Relaxed crystal structures

Ag3GeTe4 (I-42m), relaxed in r2SCAN+rVV10:
{"group": "I-42m", "cell": {"a": 6.226, "c": 12.598}, "sites": [["Ag", "2a", 0, 0, 0], ["Ag", "4d", 0, 0.5, 0.25], ["Ge", "2b", 0, 0, 0.5], ["Te", "8i", 0.2403, 0.2403, 0.3782]]}

AgCd3Te4 (I-42m), relaxed in r2SCAN+rVV10:
{"group": "I-42m", "cell": {"a": 6.468, "c": 12.821}, "sites": [["Cd", "2a", 0, 0, 0], ["Cd", "4d", 0, 0.5, 0.25], ["Ag", "2b", 0, 0, 0.5], ["Te", "8i", 0.2455, 0.2455, 0.3772]]}

Au3GeTe4 (I-42m), relaxed in r2SCAN+rVV10:
{"group": "I-42m", "cell": {"a": 6.166, "c": 12.504}, "sites": [["Au", "2a", 0, 0, 0], ["Au", "4d", 0, 0.5, 0.25], ["Ge", "2b", 0, 0, 0.5], ["Te", "8i", 0.2466, 0.2466, 0.3757]]}

AgPdIn2Te4 (I-42m), relaxed in r2SCAN+rVV10:
{"group": "I-42m", "cell": {"a": 6.259, "c": 13.113}, "sites": [["Ag", "2a", 0, 0, 0], ["In", "4d", 0, 0.5, 0.25], ["Pd", "2b", 0, 0, 0.5], ["Te", "8i", 0.241, 0.241, 0.3832]]}

CdPdIn2Te4 (I-42m), relaxed in r2SCAN+rVV10:
{"group": "I-42m", "cell": {"a": 6.4, "c": 12.936}, "sites": [["Cd", "2a", 0, 0, 0], ["In", "4d", 0, 0.5, 0.25], ["Pd", "2b", 0, 0, 0.5], ["Te", "8i", 0.2367, 0.2367, 0.3822]]}

Cu3SiTe4 (I-42m), relaxed in r2SCAN+rVV10:
{"group": "I-42m", "cell": {"a": 5.859, "c": 11.767}, "sites": [["Cu", "2a", 0, 0, 0], ["Cu", "4d", 0, 0.5, 0.25], ["Si", "2b", 0, 0, 0.5], ["Te", "8i", 0.2505, 0.2505, 0.3734]]}

Cu4Te3S (I-42m), relaxed in r2SCAN+rVV10:
{"group": "I-42m", "cell": {"a": 5.587, "c": 11.471}, "sites": [["Te", "2a", 0, 0, 0], ["Te", "4d", 0, 0.5, 0.25], ["S", "2b", 0, 0, 0.5], ["Cu", "8i", 0.2269, 0.2269, 0.3867]]}

Cu4Te2SeS (I-42m), relaxed in r2SCAN+rVV10:
{"group": "I-42m", "cell": {"a": 5.46, "c": 11.371}, "sites": [["Se", "2a", 0, 0, 0], ["Te", "4d", 0, 0.5, 0.25], ["S", "2b", 0, 0, 0.5], ["Cu", "8i", 0.24, 0.24, 0.3932]]}

Cu4Te2SI (I-42m), relaxed in r2SCAN:
{"group": "I-42m", "cell": {"a": 5.527, "c": 12.149}, "sites": [["I", "2a", 0, 0, 0], ["Te", "4d", 0, 0.5, 0.25], ["S", "2b", 0, 0, 0.5], ["Cu", "8i", 0.2166, 0.2166, 0.3813]]}

Cu4Te2SCl (I-42m), relaxed in r2SCAN:
{"group": "I-42m", "cell": {"a": 5.319, "c": 12.096}, "sites": [["Cl", "2a", 0, 0, 0], ["Te", "4d", 0, 0.5, 0.25], ["S", "2b", 0, 0, 0.5], ["Cu", "8i", 0.2339, 0.2339, 0.3888]]}

Cu4Te2SeF (I-42m), relaxed in r2SCAN:
{"group": "I-42m", "cell": {"a": 5.134, "c": 12.311}, "sites": [["Se", "2a", 0, 0, 0], ["Te", "4d", 0, 0.5, 0.25], ["F", "2b", 0, 0, 0.5], ["Cu", "8i", 0.2345, 0.2345, 0.3915]]}

Cu4Te2SeCl (I-42m), relaxed in r2SCAN+rVV10:
{"group": "I-42m", "cell": {"a": 5.352, "c": 12.195}, "sites": [["Cl", "2a", 0, 0, 0], ["Te", "4d", 0, 0.5, 0.25], ["Se", "2b", 0, 0, 0.5], ["Cu", "8i", 0.2463, 0.2463, 0.3851]]}

Cu4Te2BrCl (I-42m), relaxed in r2SCAN:
{"group": "I-42m", "cell": {"a": 5.432, "c": 12.5}, "sites": [["Cl", "2a", 0, 0, 0], ["Te", "4d", 0, 0.5, 0.25], ["Br", "2b", 0, 0, 0.5], ["Cu", "8i", 0.2607, 0.2607, 0.3774]]}

Cu3NiTe4 (I-42m), relaxed in r2SCAN+rVV10:
{"group": "I-42m", "cell": {"a": 5.799, "c": 11.433}, "sites": [["Cu", "2a", 0, 0, 0], ["Cu", "4d", 0, 0.5, 0.25], ["Ni", "2b", 0, 0, 0.5], ["Te", "8i", 0.2435, 0.2435, 0.3779]]}
